Relaxed structures from a DFT study of these cases:
- the Cl-S pair (Cl on Cu's site and S on Cu's site) in Cu (Fm-3m); 108-site supercell
- Cl on Cu's site in Cu (Fm-3m); 108-site supercell
- S on Cu's site in Cu (Fm-3m); 108-site supercell

They can include metastable forms, forms that only their symmetry keeps from distorting, and reference structures, such as a clean host or a free molecule. Many lattices were held, and may come from another functional. Learned potentials proposed many of the starting structures, and made any amorphous part.

A supercell with Cl in place of Cu and S in place of Cu (1 Cl, 106 Cu and 1 S atoms), relaxed in r2SCAN:
108
Lattice="0 0 10.7158 10.7158 0 0 0 10.7158 0" pbc="T T T"
Cu 0.016 0.019 0
Cu 3.547 0.008 0
Cl 6.997 0.146 0
Cu 1.789 1.797 0
Cu 5.28 1.864 0
Cu 8.99 1.856 0
Cu 0.027 3.596 0
Cu 3.553 3.591 0
Cu 7.136 3.597 0
Cu 8.933 5.327 0
Cu 1.792 5.352 0
Cu 5.347 5.355 0
Cu 0.054 7.09 0
Cu 3.548 7.116 0
Cu 7.124 7.128 0
S 9.137 8.723 0
Cu 1.817 8.926 0
Cu 5.287 8.869 0
Cu 1.788 0.003 1.794
Cu 0.016 1.796 1.798
Cu 3.559 1.794 1.801
Cu 1.791 3.575 1.798
Cu 5.35 3.585 1.801
Cu 8.941 3.584 1.802
Cu 0.012 5.348 1.803
Cu 3.569 5.353 1.798
Cu 7.141 5.356 1.794
Cu 1.796 7.132 1.803
Cu 5.348 7.128 1.798
Cu 8.932 7.109 1.829
Cu 0.035 8.927 1.829
Cu 3.56 8.919 1.802
Cu 8.983 0.03 1.877
Cu 7.152 1.856 1.871
Cu 7.114 8.877 1.877
Cu 5.288 10.708 1.871
Cu 0.029 0.005 3.6
Cu 3.548 0.005 3.597
Cu 7.143 0.001 3.602
Cu 1.79 1.798 3.58
Cu 5.346 1.798 3.59
Cu 8.945 1.806 3.599
Cu 0.013 3.576 3.581
Cu 3.566 3.577 3.581
Cu 7.139 3.596 3.597
Cu 1.792 5.352 3.582
Cu 5.346 5.354 3.58
Cu 8.941 5.351 3.583
Cu 0.012 7.132 3.586
Cu 3.568 7.131 3.581
Cu 7.139 7.114 3.6
Cu 1.793 8.919 3.583
Cu 5.338 8.915 3.599
Cu 8.934 8.926 3.612
Cu 1.794 0.004 5.358
Cu 5.343 0.006 5.358
Cu 8.943 0.013 5.358
Cu 0.015 1.798 5.358
Cu 3.565 1.8 5.358
Cu 7.138 1.801 5.358
Cu 1.792 3.578 5.358
Cu 5.344 3.579 5.358
Cu 8.939 3.583 5.358
Cu 0.014 5.351 5.358
Cu 3.566 5.351 5.358
Cu 7.14 5.35 5.358
Cu 1.793 7.129 5.358
Cu 5.346 7.129 5.358
Cu 8.94 7.125 5.358
Cu 0.019 8.92 5.358
Cu 3.561 8.92 5.358
Cu 7.131 8.917 5.358
Cu 0.029 0.005 7.116
Cu 3.548 0.005 7.119
Cu 7.143 0.001 7.114
Cu 1.79 1.798 7.136
Cu 5.346 1.798 7.126
Cu 8.945 1.806 7.117
Cu 0.013 3.576 7.135
Cu 3.566 3.577 7.135
Cu 7.139 3.596 7.119
Cu 1.792 5.352 7.134
Cu 5.346 5.354 7.136
Cu 8.941 5.351 7.133
Cu 0.012 7.132 7.13
Cu 3.568 7.131 7.135
Cu 7.139 7.114 7.116
Cu 1.793 8.919 7.133
Cu 5.338 8.915 7.117
Cu 8.934 8.926 7.103
Cu 8.983 0.03 8.839
Cu 7.152 1.856 8.845
Cu 7.114 8.877 8.839
Cu 5.288 10.708 8.845
Cu 1.788 0.003 8.922
Cu 0.016 1.796 8.918
Cu 3.559 1.794 8.914
Cu 1.791 3.575 8.918
Cu 5.35 3.585 8.914
Cu 8.941 3.584 8.913
Cu 0.012 5.348 8.913
Cu 3.569 5.353 8.918
Cu 7.141 5.356 8.922
Cu 1.796 7.132 8.913
Cu 5.348 7.128 8.918
Cu 8.932 7.109 8.887
Cu 0.035 8.927 8.887
Cu 3.56 8.919 8.913

A supercell with Cl in place of Cu and S in place of Cu (1 Cl, 106 Cu and 1 S atoms), relaxed in r2SCAN:
108
Lattice="0 0 10.7158 10.7158 0 0 0 10.7158 0" pbc="T T T"
S 3.633 0 0
Cl 7.025 0 0
Cu 10.701 0 0
Cu 1.771 1.812 0
Cu 8.981 1.846 0
Cu 5.316 1.912 0
Cu 0.015 3.593 0
Cu 3.545 3.626 0
Cu 7.157 3.603 0
Cu 1.768 5.358 0
Cu 5.362 5.358 0
Cu 8.946 5.358 0
Cu 0.015 7.123 0
Cu 3.545 7.089 0
Cu 7.157 7.113 0
Cu 5.316 8.804 0
Cu 1.771 8.904 0
Cu 8.981 8.87 0
Cu 1.771 0 1.812
Cu 8.981 0 1.846
Cu 0.008 1.791 1.791
Cu 3.565 1.83 1.83
Cu 1.778 3.579 1.797
Cu 5.355 3.601 1.808
Cu 8.942 3.583 1.796
Cu 0.001 5.358 1.796
Cu 3.556 5.358 1.809
Cu 7.159 5.358 1.803
Cu 1.778 7.137 1.797
Cu 5.355 7.115 1.808
Cu 8.942 7.133 1.796
Cu 0.008 8.925 1.791
Cu 3.565 8.886 1.83
Cu 5.316 0 1.912
Cu 7.147 1.858 1.858
Cu 7.147 8.858 1.858
Cu 0.015 0 3.593
Cu 3.545 0 3.626
Cu 7.157 0 3.603
Cu 1.778 1.797 3.579
Cu 5.355 1.808 3.601
Cu 8.942 1.796 3.583
Cu 0.001 3.578 3.578
Cu 3.56 3.59 3.59
Cu 7.155 3.6 3.6
Cu 1.772 5.358 3.582
Cu 5.356 5.358 3.586
Cu 8.946 5.358 3.581
Cu 0.001 7.138 3.578
Cu 3.56 7.125 3.59
Cu 7.155 7.116 3.6
Cu 1.778 8.919 3.579
Cu 5.355 8.908 3.601
Cu 8.942 8.92 3.583
Cu 1.768 0 5.358
Cu 5.362 0 5.358
Cu 8.946 0 5.358
Cu 0.001 1.796 5.358
Cu 3.556 1.809 5.358
Cu 7.159 1.803 5.358
Cu 1.772 3.582 5.358
Cu 5.356 3.586 5.358
Cu 8.946 3.581 5.358
Cu 0.001 5.358 5.358
Cu 3.558 5.358 5.358
Cu 7.156 5.358 5.358
Cu 1.772 7.134 5.358
Cu 5.356 7.13 5.358
Cu 8.946 7.135 5.358
Cu 0.001 8.92 5.358
Cu 3.556 8.906 5.358
Cu 7.159 8.913 5.358
Cu 0.015 0 7.123
Cu 3.545 0 7.089
Cu 7.157 0 7.113
Cu 1.778 1.797 7.137
Cu 5.355 1.808 7.115
Cu 8.942 1.796 7.133
Cu 0.001 3.578 7.138
Cu 3.56 3.59 7.125
Cu 7.155 3.6 7.116
Cu 1.772 5.358 7.134
Cu 5.356 5.358 7.13
Cu 8.946 5.358 7.135
Cu 0.001 7.138 7.138
Cu 3.56 7.125 7.125
Cu 7.155 7.116 7.116
Cu 1.778 8.919 7.137
Cu 5.355 8.908 7.115
Cu 8.942 8.92 7.133
Cu 5.316 0 8.804
Cu 1.771 0 8.904
Cu 8.981 0 8.87
Cu 0.008 1.791 8.925
Cu 3.565 1.83 8.886
Cu 7.147 1.858 8.858
Cu 1.778 3.579 8.919
Cu 5.355 3.601 8.908
Cu 8.942 3.583 8.92
Cu 0.001 5.358 8.92
Cu 3.556 5.358 8.906
Cu 7.159 5.358 8.913
Cu 1.778 7.137 8.919
Cu 5.355 7.115 8.908
Cu 8.942 7.133 8.92
Cu 0.008 8.925 8.925
Cu 3.565 8.886 8.886
Cu 7.147 8.858 8.858

A supercell with Cl in place of Cu and S in place of Cu (1 Cl, 106 Cu and 1 S atoms), relaxed in r2SCAN:
108
Lattice="0 0 10.7158 10.7158 0 0 0 10.7158 0" pbc="T T T"
Cu 1.794 1.795 0.007
Cu 8.987 1.843 0.024
Cu 5.299 1.853 -0.001
Cu 0.027 3.599 -0.001
Cu 3.551 3.595 0.004
Cu 1.79 5.362 0.003
Cu 5.345 5.36 0.002
Cu 8.939 5.366 0.007
Cu 0.023 7.123 0.004
Cu 3.552 7.124 0.003
Cu 7.141 7.123 0.001
Cu 1.788 8.917 0.002
Cu 8.997 8.871 -0.001
Cu 3.551 10.713 0.001
Cl 7.076 10.648 0.169
Cu 0.026 1.797 1.793
Cu 3.562 1.798 1.791
Cu 1.788 3.582 1.794
Cu 5.344 3.593 1.794
Cu 8.94 3.598 1.793
Cu 0.01 5.36 1.794
Cu 3.562 5.36 1.794
Cu 7.139 5.364 1.791
Cu 1.788 7.134 1.794
Cu 5.34 7.128 1.793
Cu 8.942 7.134 1.791
Cu 0.021 8.916 1.794
Cu 3.556 8.912 1.793
Cu 1.792 10.711 1.791
Cu 7.136 1.861 1.85
Cu 7.141 8.849 1.858
Cu 5.277 10.713 1.858
Cu 9.005 10.707 1.85
Cu 8.944 1.8 3.55
Cu 1.795 1.794 3.572
Cu 5.344 1.799 3.58
Cu 0.01 3.582 3.576
Cu 3.564 3.584 3.576
Cu 7.138 3.6 3.588
Cu 1.788 5.36 3.577
Cu 5.342 5.362 3.577
Cu 8.938 5.367 3.572
Cu 0.012 7.136 3.576
Cu 3.562 7.134 3.577
Cu 7.138 7.123 3.586
Cu 1.79 8.914 3.577
Cu 5.341 8.913 3.579
Cu 8.943 8.916 3.58
Cu 0.028 10.71 3.588
Cu 3.551 10.71 3.586
Cu 7.139 10.71 3.597
Cu 0.034 1.796 5.332
Cu 7.119 1.796 5.33
Cu 8.939 3.606 5.332
Cu 7.14 5.367 5.35
Cu 7.138 8.915 5.348
Cu 1.795 10.712 5.35
Cu 5.343 10.71 5.348
Cu 8.94 10.691 5.33
Cu 3.565 1.794 5.352
Cu 1.788 3.581 5.359
Cu 5.342 3.584 5.356
Cu 0.009 5.36 5.359
Cu 3.562 5.361 5.359
Cu 1.789 7.134 5.359
Cu 5.344 7.137 5.356
Cu 8.938 7.137 5.352
Cu 0.012 8.914 5.356
Cu 3.565 8.916 5.356
Cu 1.813 1.792 7.14
Cu 5.33 1.793 7.133
S 8.93 1.787 7.076
Cu 0.022 3.594 7.142
Cu 3.568 3.586 7.142
Cu 7.115 3.628 7.116
Cu 1.788 5.36 7.143
Cu 5.342 5.367 7.14
Cu 8.936 5.384 7.14
Cu 0.014 7.14 7.142
Cu 3.564 7.136 7.144
Cu 7.132 7.125 7.122
Cu 1.795 8.914 7.14
Cu 5.339 8.911 7.137
Cu 8.937 8.902 7.133
Cu 0.056 10.687 7.116
Cu 3.553 10.704 7.122
Cu 7.115 10.687 7.125
Cu 5.306 -0.001 8.869
Cu 3.565 1.791 8.933
Cu 7.123 1.845 8.885
Cu 1.788 3.576 8.924
Cu 5.35 3.588 8.924
Cu 0.004 5.36 8.924
Cu 3.565 5.358 8.928
Cu 7.143 5.363 8.925
Cu 1.786 7.137 8.928
Cu 5.351 7.133 8.929
Cu 8.935 7.137 8.933
Cu 0.016 8.922 8.924
Cu 3.561 8.923 8.929
Cu 7.143 8.878 8.869
Cu 1.791 10.715 8.925
Cu 8.989 10.694 8.885
Cu 0.032 1.793 8.95
Cu 8.937 3.604 8.95
Cu 0.017 0 10.714
Cu 7.144 3.589 10.714
Cu 5.29 8.862 10.712
